Relaxed point defects in BaGdO2 (R-3m)

Each is one defect in a periodic cell, named by the atoms that it adds and removes. Nearby atoms may have rearranged, and its site needn't be the most stable one. Unless it was free, the lattice is the bulk crystal's, which may come from another functional.

One interstitial Ne atom (Ba16Gd16NeO32, net moment 0.1 μB), relaxed in r2SCAN with the lattice free:
65
Lattice="7.1836 4.1536 6.2853 7.1836 -4.1536 -6.2853 0 8.3038 -6.283" pbc="T T T"
O 7.243 2.078 -10.614
O 5.408 5.194 -10.612
O 9.014 5.158 -10.613
Gd 5.408 3.125 -9.461
O 7.19 4.162 -8.267
Ba 3.585 2.121 -6.299
Ba 7.231 2.121 -6.299
Ba 1.84 5.147 -6.299
Ba 8.976 5.147 -6.299
Ba 5.408 5.191 -6.302
Ba 5.408 -0.77 -6.201
Ba 0.253 8.174 -6.203
Ba 10.564 8.174 -6.203
O 10.79 0 -4.361
O 12.592 3.123 -4.362
O 3.631 0.03 -4.33
O 7.185 0.03 -4.33
O 1.823 3.12 -4.346
O 5.408 3.131 -4.321
O 8.993 3.12 -4.346
O 3.622 6.225 -4.321
O 7.194 6.225 -4.321
O 10.757 6.232 -4.329
O 5.408 9.335 -4.343
O 8.986 9.311 -4.328
Gd 3.62 -2.079 -3.174
Gd 7.196 -2.079 -3.174
Gd 1.821 1.048 -3.159
Gd 8.995 1.048 -3.159
Gd 0.03 4.154 -3.159
Gd 3.614 4.156 -3.159
Gd 7.202 4.156 -3.159
Gd 10.786 4.154 -3.159
Gd 5.408 7.267 -3.157
Gd 5.408 1.068 -3.103
Gd 1.84 7.255 -3.099
Gd 8.976 7.255 -3.099
O 5.408 -1.052 -1.984
O 8.982 -1.044 -1.988
O 3.598 2.095 -1.974
O 7.219 2.095 -1.974
O 10.755 2.104 -2.041
O 1.822 5.173 -1.971
O 5.408 5.193 -1.97
O 8.994 5.173 -1.971
O 12.592 5.212 -1.986
O 3.631 8.312 -1.972
O 7.185 8.312 -1.972
O 10.81 8.316 -1.982
Ne 12.592 1.042 -0.816
Ba 3.662 0.006 -0.015
Ba 7.154 0.006 -0.015
Ba 1.796 3.104 -0.026
Ba 5.408 3.105 -0.028
Ba 9.02 3.104 -0.026
Ba 3.603 6.236 -0.029
Ba 7.213 6.236 -0.029
Ba 5.408 9.372 -0.025
O 7.21 4.153 1.925
Gd 5.408 5.193 2.981
Gd 3.617 2.073 3.125
Gd 7.2 2.073 3.125
O 5.408 3.074 4.241
O 7.245 6.257 4.244
O 9.017 3.109 4.298
